Relaxed structures: amorphous SiO2/HfO2 with an oxide layer of 75% Y and 25% Yb

Each slab has the added oxide between SiO2 below and HfO2 above. Learned potentials melted, quenched and relaxed it. DFT then relaxed only its middle, for up to 12 steps.

A slab (Hf24O108Si24Y6Yb2), relaxed in r2SCAN:
164
Lattice="10.5 0 0 0 10.5 0 0 0 29" pbc="T T F"
O 6.786 10.088 5.161
O 1.712 0.873 5.29
O 9.535 0.22 5.366
O 4.285 0.281 5.354
O 4.627 8.132 5.42
O 7.779 2.079 5.721
O 3.583 2.873 5.713
O 4.343 5.45 5.668
O 2.183 6.984 5.736
Si 5.308 9.598 5.772
Si 8.001 0.454 5.899
Si 3.167 1.306 5.922
O 9.868 6.897 6.045
Si 0.483 0.132 6.101
Si 3.774 6.914 6.132
O 8.024 4.979 6.312
O 0.832 9.074 6.375
Si 4.42 4.039 6.496
Si 0.841 7.464 6.524
Si 7.532 3.424 6.644
O 5.934 3.531 6.703
Si 8.569 6.41 6.935
O 7.524 7.674 7.177
O 5.565 9.463 7.369
O 7.997 10.326 7.428
O 0.487 0.898 7.548
O 3.092 1.121 7.527
O 3.866 6.94 7.777
Si 7.041 9.083 7.93
O 8.294 2.97 7.996
O 3.903 4.361 8.01
O 1.005 6.893 8.048
O 9.058 6.115 8.445
Si 1.804 0.98 8.493
Si 3.947 5.738 8.883
Si 10.48 6.354 9.189
O 1.786 10.093 9.304
O 1.889 2.265 9.452
O 6.714 8.743 9.483
Si 8.222 2.829 9.625
O 5.47 5.801 9.582
O 4.286 9.732 9.938
O 0.52 5.046 9.95
O 7.678 1.321 10.059
O 7.339 4.088 10.117
O 3.036 6.219 10.15
O 10.157 7.477 10.303
O 9.61 2.961 10.441
Si 2.793 9.942 10.547
Si 5.551 9.023 10.616
Si 6.586 5.409 10.703
Si 2.527 2.378 10.957
O 7.692 6.667 11.047
O 3.903 3.13 11.204
Si 0.095 4.036 11.172
O 8.766 9.409 11.161
Si 7.781 0.249 11.294
Si 8.93 7.738 11.32
O 2.375 8.592 11.326
O 2.751 0.806 11.391
Si 3.242 7.206 11.443
O 4.856 7.789 11.518
O 6.331 10.045 11.597
O 1.353 3.192 11.755
O 6.078 4.934 12.162
O 9.985 4.871 12.429
O 8.31 0.961 12.629
O 2.845 6.564 12.845
O 9.487 7.676 12.849
Y 4.862 3.222 13.117
O 1.286 0.613 13.479
Y 9.987 9.922 13.467
Y 7.982 4.875 13.635
O 5.13 0.874 13.734
Yb 0.581 6.322 13.986
O 6.939 2.994 14.095
O 6.8 6.569 14.322
Y 4.669 7.071 14.309
Hf 6.95 1.019 14.379
O 2.76 2.883 14.508
O 4.273 4.91 14.572
Si 1.584 1.643 14.651
O 8.23 9.904 14.698
O 9.39 5.826 15.054
O 0.231 8.274 15.082
O 3.026 8.432 15.132
O 0.158 2.093 15.284
Y 8.253 7.747 15.352
Si 3.129 4.216 15.508
Yb 4.156 10.275 15.515
O 1.711 5.045 15.587
O 2.235 0.854 15.932
O 5.733 8.639 15.855
O 5.977 0.941 16.145
Hf 1.558 8.656 16.604
O 3.929 4.076 16.933
Hf 0.511 1.641 17.242
O 9.854 3.406 17.342
O 7.588 6.909 17.422
O 3.15 9.639 17.398
O 0.254 10.107 17.433
Hf 0.801 4.873 17.607
O 1.741 6.856 17.576
O 1.794 3.126 17.677
O 7.121 3.113 17.726
O 7.748 10.082 17.686
Hf 6.238 8.498 17.813
Y 5.951 5.03 17.855
Hf 6.357 1.221 18.068
O 4.84 7.076 18.072
O 4.538 1.784 18.653
O 5.364 9.98 18.801
O 9.885 1.502 18.96
Hf 8.675 3.275 19.023
O 9.874 5.202 18.962
Hf 3.298 3.264 19.054
Hf 3.205 6.655 19.124
O 9.952 8.258 19.064
Hf 9.158 10.083 19.076
Hf 8.681 6.791 19.204
Hf 3.442 10.364 19.191
O 4.482 4.877 19.368
O 1.977 4.981 19.437
O 2.213 1.427 19.614
O 7.416 4.991 19.586
O 7.362 8.358 19.643
O 7.522 1.478 19.673
O 2.554 8.5 19.671
O 8.645 3.203 21.249
O 8.644 6.702 21.25
O 8.643 10.202 21.25
O 3.394 3.207 21.253
O 3.395 6.706 21.251
O 3.394 10.204 21.252
O 0.866 3.203 21.448
O 6.117 3.202 21.447
O 0.866 6.705 21.447
O 6.115 6.702 21.445
O 0.866 10.205 21.447
O 6.115 10.203 21.445
Hf 1.978 1.454 21.736
Hf 7.228 1.453 21.732
Hf 1.979 4.956 21.736
Hf 7.23 4.953 21.732
Hf 1.98 8.455 21.735
Hf 7.228 8.454 21.732
Hf 4.644 3.203 22.837
Hf 9.892 3.202 22.835
Hf 4.642 6.702 22.836
Hf 9.891 6.702 22.835
Hf 4.643 10.202 22.837
Hf 9.893 10.202 22.836
O 3.345 1.456 23.21
O 8.594 1.456 23.207
O 3.345 4.96 23.211
O 8.595 4.955 23.208
O 3.346 8.456 23.211
O 8.595 8.454 23.207
O 0.537 1.452 23.259
O 5.787 1.453 23.258
O 0.536 4.953 23.258
O 5.787 4.952 23.258
O 0.537 8.453 23.259
O 5.788 8.452 23.255

A slab (Hf24O108Si24Y6Yb2), relaxed in r2SCAN:
164
Lattice="10.5 0 0 0 10.5 0 0 0 29" pbc="T T F"
O 10.209 9.089 5.336
O 7.659 10.104 5.326
O 9.969 1.146 5.423
O 5.818 1.536 5.441
O 5.078 9.391 5.401
O 4.571 6.675 5.517
O 2.568 8.235 5.536
O 1.618 2.688 5.686
Si 6.171 0 5.902
O 4.926 4.071 5.887
O 2.42 5.132 5.927
Si 9.177 10.267 5.856
Si 4.148 8.184 5.99
Si 1.2 8.951 6.05
O 7.561 3.459 6.075
O 1.77 10.483 6.062
Si 0.911 1.338 6.192
Si 6.017 2.934 6.28
Si 4.015 5.354 6.305
Si 1.333 4.062 6.521
O 10.188 4.301 6.527
Si 8.727 3.839 7.165
O 0.701 8.116 7.354
O 6.209 0.022 7.532
O 9.097 10.41 7.496
O 4.386 8.223 7.613
O 0.667 1.459 7.792
O 5.759 2.565 7.851
O 4.184 5.686 7.914
O 1.819 3.884 8.042
O 8.077 5.046 8.026
O 8.884 2.545 8.138
Si 9.695 1.157 8.382
Si 5.887 1.155 8.642
Si 4.749 7.035 8.673
O 6.361 6.863 8.883
Si 0.97 7.788 8.889
O 1.508 6.318 9.081
Si 7.387 5.672 9.334
Si 1.55 4.702 9.426
O 1.792 9.195 9.382
O 4.572 0.828 9.548
O 7.182 0.966 9.585
O 10.109 0.573 9.824
O 10.194 8.322 9.884
O 10.497 4.444 9.96
O 4.185 7.338 10.147
Si 0.514 9.789 10.249
O 6.88 4.399 10.261
O 8.582 6.32 10.265
O 2.531 4.363 10.614
Si 9.654 5.322 11.016
Si 4.355 0.574 11.161
Si 7.334 0.743 11.194
O 8.042 2.151 11.579
Si 7.485 3.649 11.602
Si 3.757 7.929 11.612
O 3.83 9.573 11.572
O 8.148 9.968 11.614
O 5.828 0.762 11.812
O 3.243 1.566 11.781
O 2.163 7.627 11.778
O 0.604 9.886 11.833
O 0.039 6.312 11.905
Yb 9.226 8.314 12.032
O 8.81 4.455 12.065
Yb 2.889 3.598 12.491
O 6.306 3.684 12.688
Si 1.281 6.82 12.872
O 4.428 7.3 12.918
O 7.662 7.494 13.085
Y 1.876 0.271 13.43
O 2.129 5.605 13.5
O 0.45 7.883 13.782
O 1.831 2.371 13.872
O 4.331 3.925 14.208
Si 6.005 4.027 14.227
O 4.194 0.678 14.467
O 6.354 5.598 14.484
Si 7.133 7.093 14.519
O 10.468 0.261 14.707
Y 3.951 6.252 14.812
O 5.874 7.843 15.292
Hf 3.439 2.267 15.423
O 6.505 3.156 15.442
Y 0.152 2.408 15.625
O 8.384 7.336 15.56
Y 10.206 8.903 15.658
Y 4.505 9.481 15.743
O 9.169 3.969 15.785
O 2.9 7.888 15.761
O 2.243 0.713 15.991
O 2.11 3.736 15.957
Hf 7.753 3.751 17.061
O 3.702 5.762 17.33
O 8.972 1.929 17.387
O 8.833 9.482 17.427
O 3.726 2.27 17.451
Y 7.404 7.643 17.534
O 0.96 9.134 17.535
O 6.108 9.587 17.506
O 6.635 5.52 17.574
O 1.118 5.861 17.696
O 3.499 9.397 17.735
O 6.486 2.192 17.791
O 1.062 2.322 17.802
Hf 2.464 7.503 17.81
Hf 2.336 4.165 17.885
Hf 2.348 0.596 18.026
Hf 7.62 0.523 18.091
O 9.117 4.159 18.752
O 9.147 7.382 18.893
Hf 5.165 5.691 19.056
Hf 10.182 9.219 19.127
Hf 10.101 2.327 19.152
Hf 5.037 2.373 19.179
Hf 10.287 5.778 19.206
O 3.875 7.454 19.227
Hf 4.929 9.308 19.221
O 3.838 4.07 19.252
O 3.836 0.654 19.419
O 9.038 0.518 19.511
O 6.31 7.59 19.537
O 1.035 0.436 19.573
O 1.051 4.053 19.632
O 1.105 7.595 19.623
O 6.339 0.458 19.681
O 6.277 4.022 19.699
O 5.151 2.285 21.266
O 10.401 2.283 21.262
O 5.154 5.784 21.265
O 10.406 5.786 21.264
O 5.154 9.287 21.266
O 10.404 9.288 21.265
O 2.429 2.285 21.464
O 7.68 2.284 21.461
O 2.433 5.783 21.462
O 7.682 5.784 21.459
O 2.432 9.285 21.462
O 7.681 9.285 21.469
Hf 1.318 0.533 21.747
Hf 1.319 4.034 21.749
Hf 6.568 4.034 21.748
Hf 1.321 7.534 21.748
Hf 6.569 0.534 21.751
Hf 6.57 7.534 21.75
Hf 9.156 2.283 22.849
Hf 9.155 5.783 22.85
Hf 3.904 2.284 22.853
Hf 3.906 5.783 22.852
Hf 3.906 9.284 22.851
Hf 9.158 9.283 22.853
O 5.202 0.536 23.224
O 10.454 0.535 23.222
O 5.202 4.033 23.222
O 10.451 4.034 23.219
O 5.203 7.532 23.223
O 10.453 7.535 23.221
O 2.761 0.535 23.275
O 8.012 0.536 23.277
O 2.76 4.035 23.277
O 8.01 4.034 23.272
O 2.762 7.535 23.274
O 8.012 7.531 23.276

A slab (Hf24O108Si24Y6Yb2), relaxed in r2SCAN:
164
Lattice="10.5 0 0 0 10.5 0 0 0 30" pbc="T T F"
O 7.376 3.233 5.451
O 6.539 0.26 5.859
Si 7.037 1.801 6.236
O 9.09 5.178 6.351
O 6.461 5.6 6.405
Si 7.638 4.477 6.492
O 8.537 1.467 6.764
O 10.352 9.984 6.82
O 4.227 7.091 6.865
O 6.605 8.215 6.923
O 0.634 2.072 7.044
O 5.668 2.308 6.976
O 10.481 7.232 7.079
Si 6.073 9.755 7.075
Si 5.798 6.813 7.234
O 4.453 9.65 7.212
O 2.06 8.692 7.346
Si 9.944 0.983 7.35
O 3.15 3.108 7.441
O 0.946 4.693 7.453
Si 10.15 5.696 7.476
Si 0.469 8.68 7.596
Si 3.575 8.362 7.682
Si 1.544 3.213 7.782
O 7.687 3.846 7.99
Si 4.573 2.698 8.102
O 6.627 10.364 8.491
O 5.784 6.479 8.841
O 9.738 0.863 8.951
O 5.279 3.87 9.016
O 9.519 5.755 8.97
O 4.537 1.378 9.058
O 0.088 8.867 9.178
O 3.736 7.984 9.271
O 1.504 2.949 9.37
Si 6.876 3.673 9.374
Si 5.978 0.838 9.623
O 6.948 2.096 9.88
Si 0.181 10.332 9.919
Si 4.986 7.218 10.027
O 1.735 0.194 10.2
O 7.742 4.479 10.45
Si 9.167 5.31 10.478
O 6.095 8.216 10.656
Si 0.887 3.273 10.838
O 5.332 0.106 10.922
O 0.076 4.649 10.899
O 4.451 6.298 11.233
O 10.254 2.239 11.371
O 10.089 10.198 11.444
O 8.819 6.306 11.688
Y 3.166 0.011 11.785
Si 5.952 9.329 11.807
O 2.107 3.283 11.906
O 7.359 9.963 12.233
Si 10.283 0.996 12.404
O 5.382 4.273 12.589
Si 5.079 5.88 12.687
O 4.689 9.092 12.789
O 6.526 6.644 12.912
O 6.817 2.028 13.013
O 1.268 1.146 13.135
O 3.741 1.566 13.146
Si 8.034 6.035 13.098
Si 2.39 2.463 13.285
Si 7.535 0.606 13.409
O 9.128 0.958 13.513
Si 6.414 3.489 13.592
O 7.764 4.474 13.645
O 4.187 6.269 13.96
O 8.9 6.762 14.198
O 2.47 3.264 14.646
O 6.877 10.413 14.665
O 5.737 3.385 15.062
Y 4.377 8.295 15.137
O 0.576 5.356 15.163
Si 10.116 6.635 15.323
O 0.299 8.082 15.348
O 3.062 9.961 15.394
Y 4.266 1.316 15.555
Y 4.114 5.013 15.87
O 3.19 7.121 16.519
Yb 1.088 9.578 16.496
Y 1.114 3.759 16.559
O 6.007 5.707 16.595
Yb 7.612 9.978 16.613
O 9.718 0.167 16.717
Y 7.802 4.381 16.669
O 9.205 6.307 16.66
O 5.912 8.502 16.673
O 6.066 1.076 16.805
O 2.834 2.03 16.907
O 9.506 2.973 16.899
O 2.966 4.719 17.702
Hf 6.249 7.114 18.07
O 0.791 8.092 18.173
O 8.097 8.351 18.193
Hf 9.809 1.492 18.333
Hf 2.481 6.677 18.341
O 1.124 0.245 18.442
O 0.655 5.481 18.398
O 0.967 2.715 18.545
O 7.171 3.219 18.527
O 4.296 0.265 18.578
O 7.892 0.501 18.581
O 7.815 5.77 18.585
Hf 6.05 1.519 18.698
Hf 9.615 6.882 18.658
Hf 2.76 1.724 18.916
O 4.505 6.404 18.864
O 4.598 2.846 19.029
O 2.761 8.355 19.684
O 6.094 8.435 19.762
O 9.48 3.064 19.927
Hf 4.166 4.591 19.931
Hf 0.778 4.158 20.006
Hf 7.914 4.356 20.032
Hf 0.925 9.424 19.957
Hf 7.979 9.498 19.969
Hf 4.377 9.469 20.055
O 9.663 8.286 20.181
O 9.719 0.29 20.337
O 2.559 3.19 20.332
O 9.59 5.604 20.441
O 2.445 5.682 20.388
O 2.59 0.296 20.526
O 6.131 0.405 20.483
O 6.063 5.133 20.529
O 0.845 4.387 22.106
O 4.339 4.388 22.105
O 7.842 4.392 22.1
O 0.839 9.638 22.103
O 4.348 9.639 22.101
O 7.838 9.64 22.103
O 0.841 1.663 22.303
O 4.344 1.663 22.296
O 7.842 1.668 22.287
O 0.844 6.913 22.298
O 4.342 6.915 22.294
O 7.841 6.915 22.296
Hf 6.094 0.548 22.585
Hf 2.591 0.55 22.586
Hf 9.589 0.55 22.587
Hf 2.592 5.798 22.59
Hf 6.091 5.8 22.585
Hf 9.591 5.801 22.586
Hf 0.842 3.136 23.69
Hf 4.344 3.132 23.687
Hf 7.842 3.134 23.682
Hf 0.842 8.384 23.686
Hf 4.343 8.384 23.685
Hf 7.841 8.385 23.687
O 2.593 1.985 24.113
O 6.096 1.983 24.11
O 9.587 1.986 24.113
O 2.591 4.426 24.064
O 6.09 4.425 24.056
O 9.59 4.428 24.057
O 2.594 7.236 24.114
O 6.09 7.234 24.113
O 9.591 7.236 24.112
O 2.592 9.677 24.055
O 6.091 9.676 24.061
O 9.587 9.677 24.058

A slab (Hf24O108Si24Y6Yb2), relaxed in r2SCAN:
164
Lattice="10.5 0 0 0 10.5 0 0 0 29" pbc="T T F"
O 6.931 1.698 5.126
O 6.355 4.455 5.356
O 7.755 9.486 5.351
O 8.863 3.273 5.475
O 6.727 7.056 5.625
O 9.401 7.14 5.713
Si 7.271 3.165 5.77
Si 6.895 0.259 5.928
O 5.298 10.439 5.93
O 0.881 2.665 5.963
O 4.234 6.1 6.04
Si 8.002 7.991 6.012
Si 5.842 5.8 6.171
O 1.516 6.285 6.179
O 3.029 1.208 6.548
Si 10.006 3.238 6.613
O 3.01 3.944 6.571
Si 10.464 6.344 6.72
Si 2.876 5.554 6.764
Si 2.219 2.569 6.882
Si 4.367 0.51 7.134
O 10.113 4.796 7.058
O 7.133 3.147 7.383
O 7.339 0.576 7.487
O 8.03 8.326 7.597
O 6.109 5.636 7.758
O 9.803 2.257 7.931
O 5.075 1.674 8.036
O 10.271 7.116 8.143
O 4.183 9.731 8.096
Si 6.678 1.872 8.254
O 2.779 5.827 8.364
O 1.797 2.549 8.462
Si 8.895 7.682 8.802
Si 0.388 1.953 9.107
Si 6.348 6.309 9.216
O 5.46 7.674 9.266
O 0.412 0.362 9.397
O 7.933 6.568 9.462
Si 4.675 9.069 9.505
O 7.201 2.031 9.763
O 1.014 4.788 9.823
Si 2.544 5.231 9.809
O 9.09 8.92 9.813
O 3.646 4.136 10.241
O 0.987 8.414 10.215
O 5.981 5.281 10.413
Si 10.433 9.636 10.358
O 5.533 10.093 10.43
O 3.449 8.842 10.517
O 0.023 2.604 10.567
O 2.688 6.414 10.926
Si 2.245 7.98 11.093
Si 0.394 4.107 11.158
Si 4.902 4.395 11.258
Si 6.951 2.188 11.354
O 5.528 2.911 11.546
O 9.759 5.048 11.73
O 10.255 10.041 11.9
Si 5.873 9.995 12.03
O 7.001 0.712 12.088
O 8.131 2.856 12.221
O 1.595 3.976 12.25
O 6.597 8.577 12.309
O 1.889 7.999 12.65
O 4.531 5.044 12.655
Yb 9.131 0.979 13.13
Y 8.372 4.872 13.24
O 4.791 10.242 13.198
Y 2.653 5.869 13.429
O 8.481 7.039 13.382
Yb 2.304 2.475 13.555
Y 10.37 8.263 13.605
Si 7.445 8.264 13.675
O 8.45 9.529 13.909
O 0.695 1.331 14.073
O 4.107 1.921 14.684
O 9.811 4.269 14.697
O 0.967 6.63 14.829
O 3.543 7.379 14.843
O 6.426 7.744 14.817
O 2.548 4.088 14.864
O 8.803 1.82 15.008
Hf 4.612 0.07 15.228
O 0.337 9.137 15.491
Si 9.046 3.237 15.733
O 2.766 9.97 15.84
O 6.504 10.499 15.756
O 5.077 4.968 15.982
Hf 5.085 6.995 16.014
Hf 1.962 8.004 15.998
Y 0.175 0.719 16.145
O 7.674 4.027 16.052
Hf 4.122 3.206 16.262
Y 0.912 4.898 16.388
O 10.137 3.048 16.932
O 8.181 8.713 16.986
Si 7.466 10.159 17.008
O 4.559 8.649 17.134
O 4.351 1.082 17.154
O 2.454 6.339 17.155
O 8.6 0.805 17.326
O 2.502 3.352 17.276
Hf 6.644 4.689 17.631
O 9.752 6.23 17.725
O 5.96 6.609 17.848
O 5.469 3.135 17.903
Hf 2.98 10.181 17.944
O 1.496 1.02 18.037
O 1.779 8.573 18.009
O 6.545 10.158 18.386
Hf 9.088 7.969 18.612
O 1.382 4.763 19.046
Hf 5.507 8.318 19.014
Hf 5.429 1.338 19.12
Hf 1.929 2.782 19.066
O 7.79 4.422 19.084
Hf 2.026 6.751 19.106
O 9.726 9.768 19.13
Hf 9.099 1.071 19.313
O 4.299 10.069 19.407
Y 9.706 4.923 19.616
O 3.814 7.411 19.735
O 7.389 7.809 19.712
O 7.288 1.837 19.765
O 3.715 2.291 19.773
O 0.012 2.482 19.776
O 0.212 7.249 19.836
O 2.027 0.899 21.422
O 5.53 0.899 21.422
O 9.025 0.893 21.419
O 2.022 6.148 21.42
O 9.031 6.143 21.418
O 5.528 6.15 21.417
O 2.028 3.424 21.611
O 5.527 3.425 21.608
O 9.027 3.419 21.614
O 2.028 8.674 21.612
O 5.527 8.676 21.609
O 9.029 8.67 21.611
Hf 0.278 2.305 21.903
Hf 3.777 2.308 21.903
Hf 7.276 2.306 21.904
Hf 0.277 7.554 21.904
Hf 3.776 7.56 21.901
Hf 7.276 7.557 21.899
Hf 2.027 4.892 23.002
Hf 5.528 4.893 22.999
Hf 9.028 4.891 23.003
Hf 2.028 10.141 23.004
Hf 5.528 10.142 23.003
Hf 9.027 10.139 23.003
O 0.275 0.931 23.374
O 3.778 0.933 23.374
O 7.278 0.933 23.378
O 0.279 3.74 23.429
O 3.778 3.743 23.429
O 7.274 3.743 23.429
O 0.275 6.181 23.379
O 3.776 6.184 23.37
O 7.277 6.184 23.37
O 0.278 8.99 23.43
O 3.779 8.992 23.43
O 7.276 8.991 23.426

A slab (Hf24O108Si24Y6Yb2), relaxed in r2SCAN:
164
Lattice="10.5 0 0 0 10.5 0 0 0 29" pbc="T T F"
O 0.493 5.216 5.014
O 2.573 7.153 5.202
O 10.473 7.84 5.457
O 10.097 2.412 5.617
Si 1.056 6.641 5.639
O 5.292 7.533 5.721
O 3.752 9.564 5.754
O 7.954 8.522 5.867
Si 0.107 3.94 6.006
O 7.368 5.939 6.081
Si 3.743 7.962 6.054
O 5.491 1.182 6.22
Si 6.806 7.455 6.337
O 10.063 10.273 6.344
Si 9.496 8.738 6.409
O 2.925 1.389 6.492
Si 4.159 0.345 6.646
Si 9.605 1.288 6.725
O 1.523 3.655 6.71
O 8.011 1.134 6.754
O 6.892 3.44 6.874
O 9.396 4.462 6.943
Si 7.82 4.749 7.107
Si 6.64 1.864 7.151
O 1.114 6.364 7.231
Si 2.595 2.684 7.383
O 3.295 7.754 7.618
O 3.906 3.559 7.702
O 6.683 7.696 7.949
O 9.544 8.254 7.97
O 10.08 1.79 8.219
O 5.128 5.672 8.17
O 4.412 10.347 8.182
Si 2.109 6.927 8.363
O 7.615 5.301 8.625
O 6.284 1.548 8.716
O 2.072 2.208 8.819
Si 4.027 4.717 8.823
Si 6.416 6.373 8.833
O 2.735 5.631 9.099
Si 5.189 0.566 9.396
Si 0.583 2.27 9.459
O 1.135 7.617 9.462
Si 10.084 8.126 9.482
O 4.043 1.397 10.119
O 4.492 4.06 10.204
O 10.083 9.513 10.211
O 0.562 3.69 10.342
O 6.484 6.788 10.397
O 9.174 7.175 10.526
O 5.896 10.105 10.475
O 0.39 1.283 10.694
O 8.275 0.601 10.96
Si 4.141 2.708 11.031
Si 9.834 0.217 11.257
Si 7.7 7.199 11.391
Si 7.061 10.262 11.591
O 2.715 2.858 11.721
Si 1.31 3.63 11.836
O 5.394 2.442 11.963
O 7.48 8.72 11.967
O 1.76 5.2 12.28
O 7.985 6.338 12.701
Y 0.009 6.844 12.717
O 9.993 10.406 12.764
O 6.626 0.406 13.018
O 3.761 6.847 13.034
O 1.571 8.605 12.98
O 0.487 3.042 13.059
Si 5.822 1.806 13.382
Si 2.861 5.553 13.527
Si 2.794 7.983 13.823
O 6.533 3.041 14.112
O 10.018 5.309 14.207
O 4.597 1.395 14.333
O 3.474 4.313 14.253
O 9.842 7.97 14.329
O 1.918 6.604 14.468
Y 7.753 4.838 14.603
Yb 0.315 9.91 14.582
O 3.565 8.976 14.791
Hf 0.28 3.503 15.026
Y 7.777 8.476 14.975
O 8.925 3.232 15.521
O 8.864 10.191 15.464
O 0.534 1.469 15.744
Yb 4.782 3.26 15.659
Hf 0.009 6.611 15.932
O 6.121 4.886 16.047
O 8.455 6.633 16.037
Y 4.426 0.008 16.052
O 1.014 8.474 16.231
O 0.908 4.853 16.283
O 6.248 9.022 16.484
O 6.234 1.579 16.556
O 3.188 2.038 16.577
Y 8.746 1.419 16.68
Hf 1.574 1.569 17.561
O 2.504 10.261 17.815
O 0.008 2.826 18.046
O 0.027 7.032 18.046
Y 6.444 5.119 18.125
O 10.39 10.459 18.136
O 4.944 3.418 18.192
Hf 1.088 8.796 18.173
O 5.339 7.041 18.337
O 4.992 10.448 18.301
Hf 6.15 1.747 18.503
Hf 6.335 8.834 18.46
O 7.747 2.896 18.633
O 7.575 0.224 18.695
O 8.324 5.307 19.108
O 2.82 5.247 19.346
O 8.064 8.314 19.346
O 2.604 1.81 19.447
O 2.68 8.441 19.485
Hf 9.463 3.495 19.564
Hf 9.442 6.784 19.692
Hf 3.619 10.402 19.712
Hf 3.719 3.558 19.773
Hf 3.942 6.826 19.765
Hf 9.204 10.274 19.761
O 10.497 8.7 20.171
O 5.126 8.782 20.236
O 5.052 1.633 20.255
O 9.971 1.592 20.288
O 0.017 5.114 20.286
O 5.187 5.121 20.263
O 9.189 3.397 21.85
O 3.937 3.402 21.86
O 3.937 6.898 21.86
O 9.186 6.896 21.851
O 3.937 10.399 21.858
O 9.188 10.396 21.854
O 6.468 3.395 22.045
O 6.467 10.395 22.044
O 1.218 3.394 22.054
O 1.218 6.897 22.055
O 6.464 6.893 22.052
O 1.217 10.395 22.057
Hf 0.105 1.645 22.339
Hf 5.352 1.644 22.335
Hf 0.105 5.145 22.336
Hf 5.35 5.143 22.343
Hf 0.104 8.644 22.339
Hf 5.352 8.645 22.338
Hf 2.69 3.395 23.446
Hf 7.94 3.392 23.435
Hf 2.69 6.895 23.447
Hf 7.941 6.891 23.437
Hf 2.691 10.395 23.445
Hf 7.938 10.393 23.436
O 3.987 1.648 23.812
O 9.236 1.647 23.81
O 3.987 5.146 23.822
O 9.236 5.142 23.807
O 3.989 8.647 23.816
O 9.237 8.641 23.81
O 1.545 1.645 23.871
O 6.794 1.642 23.859
O 1.544 5.146 23.866
O 6.795 5.141 23.865
O 1.546 8.646 23.87
O 6.796 8.646 23.86

A slab (Hf24O108Si24Y6Yb2), relaxed in r2SCAN:
164
Lattice="10.5 0 0 0 10.5 0 0 0 29" pbc="T T F"
O 1.396 0.926 5.193
O 4.021 1.155 5.235
O 2.792 8.955 5.24
O 6.609 2.054 5.388
O 0.823 3.657 5.498
O 9.337 1.757 5.64
Si 2.76 0.124 5.653
O 4.261 6.503 5.69
O 4.731 3.863 5.763
Si 0.438 2.083 5.883
Si 5.057 2.26 5.921
O 1.676 6.366 6.087
Si 2.963 7.455 6.071
O 9.622 5.495 6.3
Si 7.914 2.068 6.394
Si 0.707 5.04 6.437
Si 5.08 5.308 6.488
O 6.716 5.609 6.501
O 8.079 3.522 7.098
Si 8.201 5.135 7.07
O 2.84 0.066 7.272
O 0.707 1.94 7.465
O 5.08 1.998 7.534
O 3.342 8.028 7.548
O 7.493 1.018 7.584
O 5.368 9.921 7.847
O 1.086 4.467 7.949
O 4.499 5.243 8.017
Si 3.788 9.513 8.041
Si 6.01 0.874 8.263
O 8.447 5.785 8.527
Si 0.792 3.009 8.668
O 2.38 6.477 9.339
Si 3.868 5.877 9.36
O 8.566 8.167 9.489
O 9.254 0.412 9.56
O 9.933 2.909 9.574
O 3.475 9.401 9.645
O 6.124 0.883 9.843
O 1.956 2.923 9.815
O 4.879 7.112 9.782
Si 8.511 6.561 9.951
Si 8.971 9.489 10.286
Si 9.4 1.732 10.539
O 3.829 4.675 10.483
Si 4.283 8.353 10.632
O 7.198 6.208 10.823
O 9.78 6.332 10.922
Si 2.501 3.9 11.03
Y 1.327 7.161 10.981
O 10.425 9.174 11.057
Si 6.329 0.042 11.215
O 8.115 2.228 11.348
O 5.394 9.263 11.344
O 7.827 9.913 11.35
O 1.453 5.001 11.622
O 10.429 1.23 11.727
O 6.26 3.92 11.762
O 3.357 7.712 11.788
Si 6.844 5.391 12.181
Si 0.458 10.273 12.189
O 5.923 1.172 12.305
Si 6.865 2.55 12.368
O 2.848 2.985 12.354
O 2.007 10.207 12.428
O 8.206 5.252 13.096
Yb 10.35 5.445 13.17
O 5.826 6.158 13.168
O 1.232 7.178 13.506
O 10.159 9.704 13.549
Y 3.862 6.787 13.72
O 7.149 2.716 13.898
Si 2.422 3.471 13.878
O 7.465 9.597 13.942
Y 3.317 0.11 14.016
O 0.783 3.723 14.053
O 4.761 8.965 14.067
O 3.186 4.802 14.343
Si 8.861 10.158 14.503
O 2.542 2.084 14.794
O 9.033 1.182 14.905
Si 6.175 9.08 14.866
O 9.689 6.529 15.039
Yb 7.561 5.927 15.116
Hf 0.429 8.107 15.148
O 2.089 9.387 15.338
O 6.487 7.645 15.485
Y 0.322 2.255 15.677
O 9.34 9.287 15.789
Y 7.275 2.344 15.922
O 6.261 4.422 15.906
O 6.037 10.321 15.925
O 9.096 3.622 16.235
O 0.55 8.311 17.326
O 0.501 0.636 17.486
O 1.029 3.216 17.517
O 7.937 0.765 17.592
O 7.815 5.883 17.6
O 4.35 8.562 17.574
Y 2.435 9.705 17.579
O 4.183 0.647 17.663
O 4.029 5.887 17.66
Hf 5.821 4.789 17.756
O 0.732 5.678 17.78
O 7.636 8.74 17.822
Hf 9.498 4.617 17.924
Hf 9.423 9.707 17.874
Hf 5.861 9.819 17.934
O 4.333 3.42 18.091
Hf 2.518 4.508 18.195
O 7.027 3.26 18.259
Hf 4.027 1.794 19.232
Hf 0.734 1.863 19.153
O 9.525 3.056 19.21
Hf 0.689 7.172 19.173
Hf 7.676 7.247 19.207
Hf 4.184 7.285 19.172
Hf 7.863 1.815 19.263
O 2.384 8.262 19.276
O 9.516 8.328 19.388
O 5.904 8.389 19.523
O 2.376 0.557 19.605
O 5.962 0.774 19.585
O 2.377 3.064 19.593
O 5.965 5.839 19.587
O 9.511 0.51 19.657
O 2.445 5.788 19.718
O 9.4 5.818 19.671
O 0.688 1.716 21.315
O 4.198 1.716 21.317
O 7.688 1.716 21.318
O 0.692 6.967 21.315
O 4.196 6.965 21.316
O 7.69 6.966 21.316
O 0.692 4.436 21.504
O 4.194 4.435 21.506
O 7.697 4.436 21.508
O 0.688 9.687 21.519
O 4.192 9.686 21.516
O 7.686 9.685 21.517
Hf 2.44 0.298 21.8
Hf 5.94 0.303 21.805
Hf 9.437 0.299 21.802
Hf 2.444 5.55 21.793
Hf 5.945 5.553 21.793
Hf 9.444 5.551 21.795
Hf 0.691 2.963 22.898
Hf 4.192 2.964 22.9
Hf 7.692 2.965 22.902
Hf 0.689 8.21 22.905
Hf 4.191 8.211 22.905
Hf 7.687 8.21 22.906
O 2.44 1.664 23.272
O 5.941 1.668 23.281
O 9.438 1.665 23.274
O 2.441 4.106 23.318
O 5.943 4.111 23.32
O 9.445 4.109 23.324
O 2.44 6.911 23.271
O 5.941 6.913 23.275
O 9.441 6.913 23.273
O 2.44 9.354 23.327
O 5.937 9.357 23.334
O 9.436 9.354 23.329
